Relaxed surfaces of BeSe (R3m)

Miller indices refer to the conventional cell with roughly a = 3.6 Å, c = 44.8 Å. A slab's termination, or an adsorbate's site, needn't be the most stable one. Unless it was free, the lattice is the bulk crystal's, which may come from another functional.

A (11-20) slab (30 Be and 30 Se atoms), relaxed in r2SCAN:
60
Lattice="6.307 0 0 2.1023 14.9883 0 0 0 23.0034" pbc="T T F"
Se 6.245 14.246 6.809
Se 6.352 2.203 6.86
Se 4.172 5.221 6.852
Se 6.363 8.222 6.852
Se 4.194 11.236 6.862
Be 5.985 0.162 7.399
Be 4.527 3.18 7.38
Be 6.003 6.183 7.381
Be 4.535 9.192 7.384
Be 6.052 12.185 7.356
Be 1.026 2.95 8.705
Be 3.193 5.954 8.703
Be 7.342 8.952 8.702
Be 3.186 11.951 8.707
Be 5.286 14.954 8.691
Se 3.151 2.217 8.766
Se 1.069 5.21 8.762
Se 3.158 8.214 8.761
Se 7.385 11.209 8.761
Se 3.168 14.196 8.772
Se 6.317 2.209 10.582
Be 4.208 2.965 10.61
Se 4.213 5.213 10.581
Be 6.322 5.965 10.608
Se 6.321 8.214 10.58
Be 4.211 8.968 10.608
Se 4.216 11.219 10.582
Be 6.326 11.963 10.604
Se 6.312 14.2 10.568
Be 2.116 14.946 10.616
Se 3.163 2.209 12.421
Be 1.055 2.965 12.393
Se 1.059 5.213 12.423
Be 3.169 5.965 12.396
Se 3.168 8.214 12.423
Be 7.365 8.968 12.396
Se 7.369 11.219 12.422
Be 3.173 11.963 12.4
Se 3.159 14.2 12.436
Be 5.269 14.946 12.387
Se 6.304 2.217 14.238
Se 4.223 5.21 14.242
Se 6.312 8.214 14.242
Se 4.232 11.209 14.243
Se 6.322 14.196 14.232
Be 4.18 2.95 14.299
Be 6.346 5.954 14.301
Be 4.189 8.952 14.302
Be 6.339 11.951 14.297
Be 2.133 14.954 14.312
Be 2.832 0.162 15.605
Be 1.373 3.18 15.623
Be 2.849 6.183 15.623
Be 1.382 9.192 15.62
Be 2.899 12.185 15.647
Se 3.199 2.203 16.143
Se 7.348 11.236 16.142
Se 1.018 5.221 16.151
Se 3.209 8.222 16.152
Se 3.091 14.246 16.194

A (10-11) slab (20 Be and 20 Se atoms), relaxed in r2SCAN with the first 20 atoms held:
40
Lattice="3.6414 0 0 -1.8207 15.0251 0 0 0 25.1731" pbc="T T F"
Se 0 11.37 10.096
Be 0 9.131 10.253
Se 0 5.381 10.516
Be 0 3.143 10.673
Se 1.821 14.42 10.936
Be 1.821 12.193 11.092
Se 1.821 8.449 11.354
Be 1.821 6.21 11.511
Se 1.821 2.461 11.774
Be 1.821 0.221 11.931
Se 1.821 11.59 13.242
Be 1.821 9.352 13.399
Se 1.821 5.602 13.662
Be 1.821 3.363 13.819
Se 0 14.641 14.081
Be 0 12.414 14.238
Se 0 8.669 14.5
Be 0 6.431 14.657
Se 0 2.681 14.92
Be 0 0.441 15.077
Se 1.821 11.201 6.845
Se 1.821 5.204 7.27
Be 1.821 9.27 7.569
Se 0 14.245 7.678
Be 0 12.049 7.787
Be 1.821 3.242 7.996
Se 0 8.226 8.19
Be 0 5.936 8.276
Se 0 2.228 8.622
Be 1.821 14.883 8.659
Se 0 11.766 16.475
Be 0 9.398 16.604
Se 0 5.797 16.865
Be 1.821 12.771 16.918
Be 0 3.512 17.007
Be 1.821 6.877 17.316
Se 1.821 14.866 17.369
Be 1.821 0.957 17.739
Se 1.821 8.918 17.772
Se 1.821 2.968 18.184

A (11-23) slab (30 Be and 30 Se atoms), relaxed in r2SCAN with the first 24 atoms held:
60
Lattice="6.307 0 0 -1.0512 15.0984 0 0 0 24.4752" pbc="T T F"
Se 4.205 10.729 10.205
Be 0 11.475 10.296
Se 0 13.692 10.565
Be 2.102 14.44 10.656
Se 3.154 1.57 10.926
Be 1.051 2.322 11.018
Se 1.051 4.55 11.288
Be 3.154 5.302 11.38
Se 3.154 7.53 11.65
Be 1.051 8.282 11.742
Se 1.051 10.509 12.012
Be 3.154 11.255 12.103
Se 3.154 13.472 12.372
Be 5.256 14.22 12.463
Se 0 1.351 12.734
Be 4.205 2.103 12.825
Se 4.205 4.33 13.096
Be 0 5.082 13.187
Se 0 7.31 13.458
Be 4.205 8.062 13.549
Se 4.205 10.29 13.82
Be 0 11.036 13.91
Se 0 13.253 14.18
Be 2.102 14.001 14.27
Se -0.11 14.175 6.809
Se 3.215 2.047 7.239
Be 1.636 15.05 7.441
Se 1 5.01 7.595
Be 1.367 2.9 7.852
Se 3.205 7.981 7.956
Be 2.834 5.891 8.22
Se 0.985 10.936 8.36
Be 1.379 8.872 8.607
Se 3.136 13.945 8.727
Be -0.975 14.628 8.665
Be 2.834 11.826 8.883
Se -0.003 1.797 9.142
Be 4.192 2.523 9.135
Se 4.209 4.771 9.49
Be 0.018 5.506 9.5
Se -0.009 7.739 9.856
Be 4.185 8.5 9.859
Se 3.134 1.149 14.569
Be 0.997 1.834 14.678
Se 1.065 4.116 14.936
Be 3.196 4.801 15.025
Se 3.112 7.04 15.255
Be 1.072 7.868 15.273
Se 1.136 10.076 15.608
Be 4.916 14.036 15.664
Be 3.302 10.925 15.76
Be 4.524 1.923 16.044
Se 3.076 13.071 16.102
Se 0.039 0.904 16.449
Be -0.316 4.914 16.359
Se 4.181 3.921 16.821
Be 4.294 7.82 16.828
Be -0.21 9.302 17.007
Se -0.012 7.005 17.181
Se 4.154 9.804 17.572
